Relaxed structures from a DFT study of an adatom of Ru on free-standing monolayer 2H-MoSe2

They can include metastable forms and reference structures, such as a clean host or a free molecule. Learned potentials proposed many of the starting structures, and made any amorphous part.

A slab (Mo36RuSe72, charge -1, net moment 1 μB), relaxed in r2SCAN+rVV10:
109
Lattice="19.822 0 0 -9.911 17.1663 0 0 0 19" pbc="T T F"
Se 6.607 1.909 7.249
Se 9.916 1.907 7.239
Se 4.957 4.766 7.249
Se 8.263 4.77 7.239
Se 11.569 4.767 7.241
Se -3.301 7.626 7.24
Se 0 7.619 7.246
Se 3.302 7.628 7.237
Se 6.61 7.633 7.239
Se 9.914 7.635 7.241
Se 13.216 7.63 7.242
Se -4.956 10.493 7.24
Se -1.654 10.489 7.237
Se 1.648 10.488 7.236
Se 4.953 10.491 7.237
Se -0.004 13.349 7.236
Se -3.312 13.355 7.246
Se 3.303 13.35 7.242
Se -1.653 16.211 7.238
Se 1.652 16.209 7.237
Se 3.309 1.91 7.269
Se 13.227 1.904 7.25
Se 16.532 1.9 7.278
Se -1.644 4.751 7.264
Se 1.65 4.756 7.26
Se 14.875 4.758 7.253
Se 8.263 10.502 7.25
Se 11.558 10.503 7.253
Se -6.617 13.366 7.264
Se 6.606 13.357 7.258
Se 9.912 13.367 7.279
Se -4.966 16.216 7.261
Se 4.96 16.207 7.258
Se 8.284 16.226 7.334
Se 0.011 1.858 7.356
Se -8.294 16.245 7.355
Mo 3.334 0.034 8.939
Mo 16.491 -0.001 8.942
Mo 1.697 2.869 8.939
Mo 4.966 2.866 8.918
Mo 8.266 2.863 8.897
Mo 11.566 2.86 8.898
Mo 14.868 2.856 8.92
Mo 18.153 2.866 8.945
Mo -3.302 5.729 8.905
Mo 0.002 5.723 8.916
Mo 3.309 5.732 8.902
Mo 6.613 5.726 8.897
Mo 9.915 5.724 8.895
Mo 13.218 5.722 8.899
Mo -4.952 8.584 8.896
Mo -1.652 8.584 8.897
Mo 1.651 8.584 8.896
Mo 4.953 8.584 8.893
Mo 8.26 8.586 8.898
Mo 11.565 8.585 8.899
Mo -6.599 11.441 8.905
Mo -3.302 11.443 8.897
Mo -0.003 11.442 8.893
Mo 3.296 11.44 8.895
Mo 6.596 11.437 8.903
Mo 9.908 11.448 8.921
Mo -4.952 14.305 8.917
Mo -1.651 14.303 8.896
Mo 1.645 14.3 8.895
Mo 4.942 14.297 8.913
Mo 8.245 14.282 8.942
Mo 11.56 14.287 8.946
Mo -3.292 17.164 8.903
Mo 0 17.163 8.893
Mo 3.292 17.159 8.902
Mo 9.883 17.148 9.028
Se 3.331 1.922 10.604
Se 6.625 1.908 10.56
Se 9.915 1.905 10.551
Se 13.208 1.902 10.562
Se 16.51 1.905 10.6
Se -1.662 4.793 10.576
Se 1.671 4.796 10.575
Se 4.966 4.782 10.56
Se 8.265 4.771 10.552
Se 11.565 4.769 10.553
Se 14.866 4.774 10.562
Se -3.303 7.637 10.557
Se 0.001 7.638 10.559
Se 3.305 7.638 10.555
Se 6.608 7.633 10.551
Se 9.913 7.63 10.553
Se 13.218 7.631 10.553
Se -4.948 10.486 10.557
Se -1.651 10.49 10.553
Se 1.647 10.489 10.552
Se 4.944 10.484 10.555
Se 8.252 10.486 10.562
Se 11.568 10.487 10.562
Se -6.59 13.329 10.577
Se -3.295 13.347 10.559
Se -0.003 13.347 10.552
Se 3.287 13.341 10.558
Se 6.579 13.323 10.577
Se 9.905 13.345 10.6
Se -4.921 16.214 10.575
Se -1.643 16.208 10.555
Se 1.641 16.205 10.554
Se 4.917 16.201 10.576
Se 0.018 2.065 10.73
Se -8.112 16.149 10.73
Se 8.106 16.124 10.725
Ru 9.883 17.148 11.764

A slab (Mo36RuSe72, charge -1, net moment 3 μB), relaxed in r2SCAN+rVV10:
109
Lattice="19.822 0 0 -9.911 17.1663 0 0 0 19" pbc="T T F"
Se 3.302 1.905 7.238
Se 6.602 1.908 7.219
Se 9.912 1.908 7.206
Se 13.222 1.908 7.22
Se 16.522 1.905 7.239
Se -1.649 4.753 7.237
Se 1.649 4.753 7.236
Se 4.955 4.762 7.219
Se 8.259 4.767 7.206
Se 11.565 4.767 7.207
Se 14.869 4.762 7.221
Se -3.301 7.628 7.208
Se 0 7.62 7.215
Se 3.302 7.628 7.208
Se 6.609 7.628 7.206
Se 9.912 7.63 7.206
Se 13.214 7.628 7.207
Se -4.955 10.492 7.208
Se -1.652 10.489 7.207
Se 1.653 10.49 7.207
Se 4.956 10.492 7.208
Se 8.264 10.494 7.22
Se 11.559 10.494 7.22
Se -6.618 13.361 7.236
Se -3.31 13.355 7.215
Se 0.001 13.352 7.207
Se 3.312 13.355 7.216
Se 6.619 13.361 7.237
Se 9.911 13.354 7.239
Se -4.969 16.217 7.235
Se -1.653 16.211 7.207
Se 1.654 16.211 7.208
Se 4.97 16.217 7.237
Se 0 1.866 7.32
Se -8.294 16.233 7.32
Se 8.295 16.232 7.32
Mo 3.323 0.033 8.912
Mo 6.619 -0.001 8.871
Mo 9.911 0.001 8.861
Mo 13.204 -0.001 8.872
Mo 16.501 0.033 8.914
Mo 1.691 2.859 8.912
Mo 4.956 2.86 8.888
Mo 8.264 2.863 8.864
Mo 11.559 2.862 8.865
Mo 14.868 2.86 8.889
Mo 18.132 2.859 8.913
Mo -3.309 5.731 8.872
Mo 0.001 5.726 8.886
Mo 3.309 5.731 8.871
Mo 6.612 5.725 8.864
Mo 9.912 5.722 8.861
Mo 13.212 5.724 8.865
Mo -4.956 8.582 8.862
Mo -1.65 8.584 8.865
Mo 1.651 8.584 8.864
Mo 4.958 8.582 8.861
Mo 8.259 8.578 8.865
Mo 11.564 8.578 8.865
Mo -6.601 11.434 8.872
Mo -3.301 11.444 8.865
Mo 0.001 11.444 8.862
Mo 3.302 11.444 8.865
Mo 6.602 11.434 8.872
Mo 9.911 11.444 8.889
Mo -4.951 14.303 8.885
Mo -1.651 14.303 8.864
Mo 1.652 14.303 8.865
Mo 4.952 14.302 8.886
Mo 8.28 14.272 8.914
Mo 11.543 14.272 8.913
Mo 0 -0.001 9.004
Se 6.623 1.908 10.527
Se 9.911 1.907 10.519
Se 13.2 1.908 10.528
Se -1.669 4.796 10.541
Se 1.67 4.796 10.54
Se 4.965 4.78 10.527
Se 8.263 4.769 10.518
Se 11.56 4.77 10.519
Se 14.859 4.78 10.528
Se -3.305 7.639 10.522
Se 0.001 7.641 10.527
Se 3.306 7.638 10.521
Se 6.608 7.629 10.519
Se 9.911 7.625 10.519
Se 13.215 7.629 10.52
Se -4.947 10.483 10.522
Se -1.65 10.491 10.519
Se 1.651 10.491 10.519
Se 4.948 10.483 10.522
Se 8.253 10.476 10.528
Se 11.57 10.476 10.528
Se -6.591 13.322 10.54
Se -3.293 13.345 10.527
Se 0 13.349 10.519
Se 3.293 13.345 10.527
Se 6.592 13.321 10.541
Se -4.921 16.213 10.54
Se -1.642 16.209 10.521
Se 1.643 16.209 10.522
Se 4.922 16.213 10.54
Se 3.327 1.92 10.577
Se 16.497 1.92 10.579
Se 9.912 13.325 10.578
Se 0.001 2.071 10.679
Se -8.116 16.13 10.678
Se 8.118 16.13 10.68
Ru 0.001 0 11.794

A slab (Mo36RuSe72, charge -1, net moment 1 μB), relaxed in HSE06:
109
Lattice="19.6876 0 0 -9.8438 17.05 0 0 0 19" pbc="T T F"
Se 6.561 1.896 7.248
Se 9.848 1.895 7.238
Se 13.137 1.892 7.249
Se 4.923 4.734 7.248
Se 8.206 4.738 7.238
Se 11.49 4.736 7.24
Se -3.279 7.575 7.239
Se 0 7.567 7.245
Se 3.279 7.576 7.237
Se 6.565 7.581 7.238
Se 9.846 7.583 7.24
Se 13.126 7.579 7.24
Se -4.923 10.422 7.239
Se -1.643 10.418 7.236
Se 1.637 10.417 7.235
Se 4.92 10.421 7.236
Se 8.208 10.431 7.25
Se -3.29 13.265 7.245
Se -0.003 13.259 7.235
Se 3.282 13.261 7.241
Se -1.642 16.101 7.236
Se 1.641 16.1 7.236
Se 3.285 1.897 7.269
Se 16.419 1.888 7.278
Se -1.634 4.719 7.263
Se 1.639 4.723 7.26
Se 14.773 4.726 7.252
Se 11.48 10.432 7.252
Se -6.573 13.275 7.263
Se 6.563 13.268 7.258
Se 9.845 13.277 7.28
Se -4.933 16.107 7.26
Se 4.928 16.099 7.258
Se 8.232 16.12 7.339
Se 0.009 1.841 7.358
Se -8.243 16.137 7.357
Mo 3.312 0.033 8.931
Mo 16.379 0.001 8.935
Mo 4.932 2.847 8.909
Mo 8.21 2.844 8.888
Mo 11.487 2.841 8.89
Mo 14.766 2.838 8.912
Mo 18.027 2.849 8.939
Mo 1.685 2.85 8.931
Mo -3.28 5.691 8.897
Mo 0.002 5.684 8.908
Mo 3.286 5.694 8.894
Mo 6.568 5.688 8.889
Mo 9.847 5.685 8.887
Mo 13.127 5.684 8.891
Mo -4.919 8.526 8.888
Mo -1.641 8.526 8.888
Mo 1.64 8.526 8.887
Mo 4.919 8.526 8.885
Mo 8.204 8.528 8.89
Mo 11.486 8.526 8.891
Mo -6.555 11.363 8.897
Mo -3.28 11.365 8.888
Mo -0.002 11.365 8.885
Mo 3.275 11.363 8.886
Mo 6.552 11.36 8.895
Mo 9.841 11.369 8.913
Mo -4.919 14.209 8.908
Mo -1.64 14.207 8.887
Mo 1.634 14.204 8.886
Mo 4.91 14.201 8.906
Mo 8.189 14.185 8.936
Mo 11.483 14.189 8.939
Mo -3.27 17.048 8.894
Mo 0 17.047 8.885
Mo 3.27 17.044 8.894
Mo 9.817 17.031 9.034
Se 6.58 1.895 10.545
Se 9.847 1.892 10.536
Se 13.116 1.89 10.547
Se 8.208 4.739 10.536
Se 11.485 4.737 10.537
Se 14.764 4.743 10.547
Se 4.931 4.75 10.545
Se -3.281 7.586 10.541
Se 0.001 7.587 10.543
Se 3.282 7.587 10.539
Se 6.562 7.582 10.536
Se 9.845 7.578 10.537
Se 13.128 7.579 10.538
Se -4.914 10.415 10.541
Se -1.639 10.42 10.537
Se 1.636 10.419 10.536
Se 4.911 10.413 10.539
Se 8.195 10.415 10.547
Se 11.49 10.415 10.547
Se -3.273 13.257 10.543
Se -0.003 13.257 10.536
Se 3.265 13.252 10.543
Se -1.632 16.099 10.539
Se 1.63 16.096 10.539
Se 3.308 1.909 10.587
Se 16.396 1.894 10.585
Se -1.651 4.762 10.562
Se 1.659 4.762 10.56
Se -6.544 13.238 10.562
Se 6.534 13.233 10.562
Se 9.839 13.253 10.585
Se -4.889 16.104 10.56
Se 4.883 16.093 10.562
Se 0.014 2.049 10.706
Se -8.059 16.038 10.707
Se 8.044 16.012 10.711
Ru 9.807 17.025 11.765

A slab (Mo36RuSe72, charge -1, net moment 3 μB), relaxed in HSE06:
109
Lattice="19.6876 0 0 -9.8438 17.05 0 0 0 19" pbc="T T F"
Se 3.282 1.894 7.209
Se 6.558 1.895 7.193
Se 9.844 1.895 7.18
Se 13.131 1.895 7.193
Se 16.406 1.895 7.209
Se -1.638 4.724 7.208
Se 1.638 4.724 7.208
Se 4.92 4.731 7.193
Se 8.203 4.736 7.18
Se 11.486 4.736 7.18
Se 14.768 4.731 7.193
Se -3.278 7.578 7.18
Se 0 7.571 7.188
Se 3.279 7.578 7.181
Se 6.563 7.578 7.18
Se 9.844 7.579 7.18
Se 13.125 7.578 7.18
Se -4.92 10.421 7.181
Se -1.64 10.42 7.18
Se 1.641 10.42 7.18
Se 4.92 10.421 7.18
Se 8.206 10.424 7.193
Se 11.482 10.424 7.193
Se -6.571 13.269 7.208
Se -3.286 13.264 7.188
Se 0 13.261 7.18
Se 3.287 13.264 7.188
Se 6.572 13.27 7.208
Se 9.844 13.261 7.209
Se -4.933 16.106 7.208
Se -1.641 16.1 7.181
Se 1.642 16.1 7.181
Se 4.934 16.106 7.208
Se 0 1.856 7.289
Se -8.236 16.122 7.288
Se 8.236 16.122 7.288
Mo 9.844 -0.001 8.828
Mo 8.208 2.844 8.831
Mo 11.481 2.844 8.831
Mo -3.284 5.696 8.838
Mo 3.285 5.696 8.838
Mo 6.567 5.686 8.831
Mo 9.844 5.683 8.828
Mo 13.122 5.686 8.831
Mo -4.921 8.525 8.828
Mo -1.639 8.528 8.831
Mo 1.64 8.528 8.831
Mo 4.921 8.526 8.828
Mo 8.203 8.521 8.831
Mo 11.485 8.521 8.831
Mo -6.553 11.357 8.838
Mo -3.277 11.366 8.831
Mo 0 11.367 8.828
Mo 3.278 11.366 8.831
Mo 6.553 11.357 8.838
Mo -1.638 14.206 8.831
Mo 1.638 14.206 8.831
Mo -3.268 17.046 8.838
Mo 3.269 17.046 8.838
Mo 3.308 0.037 8.877
Mo 16.381 0.037 8.876
Mo 1.686 2.845 8.877
Mo 4.924 2.842 8.854
Mo 14.765 2.842 8.854
Mo 18.002 2.845 8.877
Mo 0 5.69 8.852
Mo 9.844 11.365 8.853
Mo -4.916 14.205 8.852
Mo 4.916 14.205 8.852
Mo 8.223 14.168 8.876
Mo 11.466 14.167 8.876
Mo 0 0 8.97
Se 3.306 1.909 10.536
Se 6.578 1.894 10.487
Se 9.844 1.893 10.479
Se 13.111 1.894 10.486
Se 16.382 1.909 10.536
Se 4.929 4.749 10.486
Se 8.206 4.738 10.479
Se 11.482 4.738 10.479
Se 14.759 4.749 10.486
Se -1.657 4.764 10.499
Se 1.657 4.764 10.499
Se -3.282 7.588 10.482
Se 0 7.591 10.487
Se 3.283 7.588 10.482
Se 6.562 7.578 10.478
Se 9.844 7.575 10.479
Se 13.126 7.578 10.478
Se -4.913 10.413 10.482
Se -1.638 10.421 10.48
Se 1.639 10.421 10.48
Se 4.914 10.413 10.482
Se 8.196 10.407 10.486
Se 11.493 10.407 10.486
Se -6.546 13.233 10.499
Se 6.547 13.233 10.499
Se 9.844 13.233 10.535
Se -3.269 13.254 10.487
Se 0 13.258 10.48
Se 3.27 13.254 10.487
Se -4.889 16.103 10.499
Se -1.631 16.098 10.482
Se 1.631 16.098 10.482
Se 4.89 16.103 10.499
Se 0 2.042 10.625
Se -8.075 16.029 10.625
Se 8.076 16.029 10.625
Ru 0 0 11.82

A slab (Mo36RuSe72, charge -2), relaxed in r2SCAN+rVV10:
109
Lattice="19.822 0 0 -9.911 17.1663 0 0 0 19" pbc="T T F"
Se -3.299 7.63 7.249
Se 3.301 7.63 7.25
Se -4.952 10.492 7.25
Se -1.649 10.491 7.247
Se 1.651 10.491 7.246
Se 4.953 10.493 7.25
Se 0.001 13.349 7.247
Se -1.652 16.208 7.25
Se 1.653 16.208 7.249
Se 0.001 1.876 7.339
Se 3.293 1.9 7.284
Se 6.596 1.903 7.262
Se 9.911 1.905 7.253
Se 13.227 1.903 7.262
Se 16.53 1.9 7.283
Se -1.644 4.765 7.264
Se 1.645 4.765 7.264
Se 4.947 4.76 7.262
Se 8.256 4.766 7.255
Se 11.567 4.766 7.255
Se 14.876 4.76 7.262
Se 0.001 7.628 7.253
Se 6.606 7.63 7.253
Se 9.912 7.633 7.255
Se 13.217 7.63 7.253
Se 8.262 10.502 7.262
Se 11.561 10.502 7.262
Se -6.605 13.359 7.264
Se -3.304 13.351 7.253
Se 3.305 13.352 7.253
Se 6.607 13.359 7.264
Se 9.912 13.364 7.284
Se -8.285 16.227 7.338
Se -4.961 16.207 7.264
Se 4.962 16.207 7.264
Se 8.287 16.228 7.339
Mo 16.493 -0.001 8.944
Mo -1.663 2.884 8.944
Mo 1.664 2.884 8.944
Mo 4.954 2.859 8.927
Mo 8.259 2.857 8.91
Mo 11.564 2.857 8.91
Mo 14.869 2.859 8.927
Mo -3.299 5.734 8.913
Mo 0.001 5.735 8.922
Mo 3.3 5.734 8.913
Mo 6.605 5.723 8.91
Mo 9.912 5.722 8.908
Mo 13.218 5.723 8.91
Mo -4.95 8.585 8.906
Mo -1.649 8.589 8.906
Mo 1.651 8.59 8.906
Mo 4.951 8.585 8.906
Mo 8.257 8.585 8.91
Mo 11.566 8.585 8.91
Mo -6.594 11.441 8.913
Mo -3.296 11.442 8.906
Mo 0.001 11.444 8.904
Mo 3.297 11.442 8.906
Mo 6.595 11.441 8.913
Mo 9.911 11.447 8.927
Mo -8.244 14.283 8.944
Mo -4.943 14.298 8.922
Mo -1.646 14.3 8.906
Mo 1.647 14.3 8.906
Mo 4.944 14.298 8.922
Mo 8.245 14.283 8.944
Mo -6.581 17.164 8.944
Mo -3.294 17.156 8.913
Mo 0.001 17.16 8.906
Mo 3.295 17.156 8.913
Mo 0.001 -0.001 8.993
Se 3.304 1.907 10.6
Se 6.611 1.902 10.571
Se 9.912 1.902 10.563
Se 13.212 1.901 10.57
Se 16.519 1.907 10.6
Se -1.657 4.797 10.585
Se 1.658 4.797 10.586
Se 4.953 4.773 10.571
Se 8.258 4.767 10.563
Se 11.565 4.767 10.563
Se 14.87 4.773 10.57
Se -3.301 7.639 10.566
Se 0.001 7.643 10.569
Se 3.302 7.639 10.566
Se 6.604 7.631 10.563
Se 9.912 7.631 10.563
Se 13.219 7.631 10.563
Se -4.945 10.487 10.566
Se -1.648 10.492 10.564
Se 1.649 10.492 10.564
Se 4.946 10.487 10.566
Se 8.254 10.49 10.571
Se 11.57 10.491 10.57
Se -6.584 13.331 10.586
Se -3.291 13.344 10.569
Se 0.001 13.347 10.564
Se 3.292 13.344 10.569
Se 6.585 13.331 10.586
Se 9.912 13.352 10.6
Se -4.926 16.203 10.586
Se -1.643 16.205 10.566
Se 1.645 16.205 10.566
Se 4.927 16.203 10.585
Se 0 2.048 10.735
Se -8.136 16.141 10.735
Se 8.136 16.141 10.736
Ru 0 -0.001 11.753

A slab (Mo36RuSe72, charge -2, net moment 2 μB), relaxed in r2SCAN+rVV10:
109
Lattice="19.822 0 0 -9.911 17.1663 0 0 0 19" pbc="T T F"
Se 9.906 1.906 7.242
Se 8.251 4.763 7.244
Se 11.56 4.766 7.242
Se 14.869 4.763 7.25
Se -3.302 7.63 7.238
Se 0.001 7.625 7.244
Se 3.302 7.628 7.241
Se 6.604 7.625 7.242
Se 9.908 7.628 7.242
Se 13.214 7.628 7.239
Se -4.954 10.491 7.238
Se -1.648 10.492 7.238
Se 1.655 10.493 7.24
Se 4.958 10.493 7.242
Se 11.559 10.495 7.25
Se -3.306 13.354 7.244
Se 0.004 13.353 7.24
Se 3.317 13.359 7.25
Se -1.653 16.211 7.241
Se 1.656 16.213 7.243
Se -0.01 1.875 7.342
Se 3.284 1.895 7.281
Se 6.588 1.904 7.255
Se 13.222 1.908 7.254
Se 16.519 1.906 7.27
Se -1.648 4.763 7.259
Se 1.643 4.758 7.263
Se 4.943 4.753 7.255
Se 8.264 10.495 7.253
Se -6.609 13.357 7.259
Se 6.622 13.366 7.266
Se 9.911 13.352 7.27
Se -8.292 16.22 7.342
Se -4.968 16.209 7.263
Se 4.975 16.217 7.266
Se 8.308 16.241 7.369
Mo 3.32 -0.001 8.946
Mo 9.911 -0.001 8.895
Mo 16.497 0.038 8.943
Mo 1.659 2.875 8.946
Mo 4.943 2.853 8.922
Mo 8.254 2.857 8.899
Mo 11.557 2.86 8.898
Mo 14.867 2.865 8.918
Mo 18.133 2.877 8.938
Mo -3.306 5.734 8.901
Mo -0.002 5.732 8.914
Mo 3.3 5.73 8.904
Mo 6.601 5.719 8.899
Mo 9.907 5.719 8.895
Mo 13.212 5.724 8.896
Mo -4.955 8.583 8.891
Mo -1.65 8.586 8.894
Mo 1.651 8.586 8.896
Mo 4.955 8.583 8.895
Mo 8.256 8.578 8.898
Mo 11.564 8.579 8.896
Mo -6.598 11.436 8.9
Mo -3.3 11.443 8.893
Mo 0.002 11.445 8.893
Mo 3.305 11.447 8.897
Mo 6.604 11.441 8.904
Mo 9.915 11.442 8.918
Mo -4.947 14.297 8.914
Mo -1.649 14.302 8.895
Mo 1.655 14.304 8.897
Mo 4.959 14.307 8.918
Mo 8.282 14.267 8.943
Mo 11.559 14.265 8.937
Mo -3.298 17.158 8.904
Mo 3.299 17.164 8.904
Mo 0.037 0.021 9.026
Se 11.559 4.769 10.549
Se 9.91 7.625 10.549
Se 13.216 7.63 10.548
Se -1.648 10.492 10.548
Se 1.652 10.494 10.549
Se 0.003 13.349 10.549
Se 3.301 1.905 10.601
Se 6.608 1.902 10.561
Se 9.907 1.904 10.551
Se 13.204 1.909 10.558
Se 16.502 1.925 10.604
Se -1.667 4.803 10.572
Se 1.658 4.801 10.575
Se 4.952 4.771 10.561
Se 8.256 4.766 10.55
Se 14.861 4.781 10.557
Se -3.305 7.641 10.55
Se -0.001 7.644 10.556
Se 3.304 7.64 10.553
Se 6.603 7.627 10.551
Se -4.946 10.483 10.55
Se 4.951 10.485 10.553
Se 8.256 10.48 10.558
Se 11.571 10.479 10.557
Se -6.585 13.321 10.572
Se -3.292 13.343 10.556
Se 3.3 13.349 10.558
Se 6.597 13.328 10.575
Se 9.919 13.328 10.604
Se -4.923 16.201 10.575
Se -1.642 16.207 10.553
Se 1.645 16.211 10.553
Se 4.93 16.215 10.575
Se -0.019 2.076 10.722
Se -8.121 16.111 10.722
Se 8.131 16.138 10.728
Ru 0.033 0.018 11.762

A slab (Mo36RuSe72, charge -2), relaxed in HSE06:
109
Lattice="19.6876 0 0 -9.8438 17.05 0 0 0 19" pbc="T T F"
Se 0 1.861 7.344
Se 3.27 1.888 7.29
Se 6.552 1.891 7.268
Se 9.844 1.893 7.26
Se 13.136 1.891 7.268
Se 16.418 1.888 7.29
Se -1.634 4.731 7.27
Se 1.634 4.731 7.27
Se 4.914 4.728 7.268
Se 8.2 4.734 7.261
Se 11.488 4.734 7.261
Se 14.774 4.728 7.268
Se -3.278 7.579 7.256
Se 0 7.576 7.26
Se 3.278 7.579 7.256
Se 6.561 7.579 7.26
Se 9.844 7.582 7.261
Se 13.127 7.579 7.26
Se -4.919 10.422 7.256
Se -1.639 10.42 7.253
Se 1.64 10.42 7.253
Se 4.92 10.422 7.256
Se 8.206 10.431 7.268
Se 11.482 10.431 7.268
Se -6.563 13.269 7.27
Se -3.283 13.262 7.26
Se 0 13.259 7.253
Se 3.283 13.262 7.26
Se 6.563 13.269 7.27
Se 9.844 13.274 7.29
Se -8.232 16.119 7.344
Se -4.929 16.099 7.27
Se -1.641 16.099 7.256
Se 1.642 16.099 7.256
Se 4.93 16.099 7.27
Se 8.232 16.119 7.344
Mo 3.308 0 8.942
Mo 16.381 0 8.942
Mo 4.921 2.841 8.926
Mo 8.203 2.839 8.909
Mo 11.485 2.839 8.909
Mo 14.767 2.841 8.926
Mo -1.654 2.864 8.942
Mo 1.654 2.864 8.942
Mo -3.278 5.695 8.912
Mo 0 5.695 8.921
Mo 3.278 5.695 8.912
Mo 6.56 5.684 8.909
Mo 9.844 5.683 8.907
Mo 13.128 5.684 8.909
Mo -4.917 8.527 8.905
Mo -1.639 8.531 8.905
Mo 1.639 8.531 8.905
Mo 4.918 8.527 8.905
Mo 8.201 8.527 8.909
Mo 11.487 8.527 8.909
Mo -6.55 11.363 8.912
Mo -3.275 11.365 8.905
Mo 0 11.367 8.903
Mo 3.275 11.365 8.905
Mo 6.551 11.364 8.912
Mo 9.844 11.368 8.926
Mo -8.19 14.186 8.942
Mo -4.911 14.202 8.921
Mo -1.636 14.204 8.905
Mo 1.636 14.204 8.905
Mo 4.912 14.202 8.921
Mo 8.19 14.186 8.942
Mo -3.272 17.041 8.912
Mo 0 17.045 8.905
Mo 3.273 17.041 8.912
Mo 0 0 8.997
Se 3.281 1.894 10.591
Se 6.566 1.889 10.562
Se 9.844 1.89 10.555
Se 13.122 1.889 10.562
Se 16.407 1.894 10.591
Se 4.919 4.741 10.562
Se 8.202 4.735 10.555
Se 11.486 4.735 10.555
Se 14.769 4.742 10.562
Se -1.646 4.763 10.576
Se 1.647 4.763 10.576
Se -3.279 7.587 10.558
Se 0 7.59 10.56
Se 3.279 7.587 10.558
Se 6.559 7.58 10.555
Se 9.844 7.579 10.555
Se 13.129 7.58 10.555
Se -4.912 10.416 10.558
Se -1.637 10.421 10.555
Se 1.638 10.421 10.555
Se 4.913 10.417 10.558
Se 8.197 10.419 10.562
Se 11.491 10.419 10.562
Se -6.542 13.243 10.576
Se 6.543 13.243 10.577
Se -3.27 13.255 10.56
Se 0 13.257 10.555
Se 3.271 13.255 10.56
Se 9.844 13.261 10.591
Se -4.895 16.094 10.576
Se -1.633 16.096 10.558
Se 1.634 16.096 10.558
Se 4.896 16.094 10.576
Se 0 2.036 10.725
Se -8.08 16.032 10.726
Se 8.081 16.032 10.725
Ru 0.001 0 11.747

A slab (Mo36RuSe72), relaxed in r2SCAN+rVV10:
109
Lattice="19.822 0 0 -9.911 17.1663 0 0 0 19" pbc="T T F"
Se -8.161 16.152 7.103
Se 4.867 16.158 7.107
Se 0 1.94 7.223
Se 3.313 1.913 7.197
Se 6.614 1.915 7.185
Se 9.904 1.916 7.184
Se 13.203 1.915 7.194
Se 16.512 1.951 7.214
Se 1.66 4.763 7.234
Se 4.959 4.787 7.208
Se 8.258 4.792 7.201
Se 11.557 4.789 7.205
Se 14.857 4.771 7.23
Se -3.304 7.613 7.234
Se 0.004 7.611 7.236
Se 3.312 7.639 7.227
Se 13.207 7.642 7.224
Se 6.612 7.657 7.223
Se 9.906 7.658 7.221
Se -4.957 10.479 7.222
Se -1.649 10.466 7.219
Se 1.659 10.479 7.225
Se 4.974 10.517 7.236
Se 8.26 10.533 7.249
Se 11.549 10.516 7.233
Se -6.606 13.335 7.223
Se -3.296 13.326 7.197
Se -0.001 13.326 7.197
Se 3.31 13.337 7.225
Se -4.912 16.191 7.178
Se -1.649 16.197 7.179
Se 1.613 16.192 7.177
Se -1.652 4.749 7.257
Se 6.67 13.426 7.312
Se 9.853 13.426 7.311
Se 8.263 16.272 7.31
Mo 0.24 0.005 8.817
Mo 16.292 0.023 8.811
Mo 8.259 2.871 8.844
Mo 11.548 2.867 8.848
Mo -1.649 14.294 8.849
Mo -6.555 17.146 8.829
Mo 3.256 17.15 8.828
Mo -3.284 17.163 8.838
Mo -0.015 17.164 8.838
Mo 1.669 2.842 8.875
Mo 4.969 2.865 8.85
Mo 14.845 2.85 8.871
Mo 0.004 5.709 8.901
Mo 3.315 5.727 8.879
Mo 6.611 5.736 8.867
Mo 9.907 5.737 8.865
Mo 13.202 5.73 8.876
Mo 16.514 5.713 8.9
Mo -1.65 8.569 8.888
Mo 1.656 8.577 8.887
Mo 4.962 8.599 8.886
Mo 8.26 8.604 8.888
Mo 11.558 8.6 8.884
Mo 14.865 8.579 8.884
Mo -6.6 11.439 8.885
Mo -3.298 11.432 8.871
Mo 0 11.432 8.872
Mo 3.301 11.441 8.888
Mo 6.605 11.473 8.911
Mo 9.919 11.471 8.909
Mo -8.229 14.326 8.89
Mo -4.932 14.296 8.855
Mo 1.634 14.298 8.855
Mo 4.934 14.329 8.891
Mo -1.659 2.878 8.952
Mo 8.261 14.43 9.021
Ru 8.273 17.16 10.255
Se 3.345 1.885 10.506
Se 6.62 1.905 10.5
Se 9.9 1.906 10.499
Se 13.173 1.889 10.504
Se 1.677 4.752 10.539
Se 4.971 4.764 10.523
Se 8.26 4.77 10.516
Se 11.548 4.766 10.52
Se 14.839 4.758 10.536
Se -3.31 7.627 10.548
Se 0.008 7.625 10.549
Se 3.314 7.631 10.541
Se 6.611 7.635 10.538
Se 9.909 7.636 10.536
Se 13.206 7.633 10.538
Se -4.946 10.487 10.538
Se -1.65 10.484 10.535
Se 1.647 10.488 10.54
Se -3.289 13.346 10.518
Se -0.008 13.348 10.518
Se -6.572 13.352 10.532
Se 3.275 13.356 10.533
Se -8.16 16.208 10.543
Se -4.917 16.209 10.503
Se -1.649 16.208 10.502
Se 1.62 16.212 10.503
Se 4.87 16.218 10.537
Se 0.021 1.923 10.621
Se 16.484 1.923 10.616
Se -1.654 4.798 10.578
Se 4.95 10.5 10.555
Se 8.262 10.506 10.559
Se 11.572 10.499 10.553
Se 6.558 13.373 10.582
Se 9.964 13.371 10.577
Se 8.248 15.626 11.897
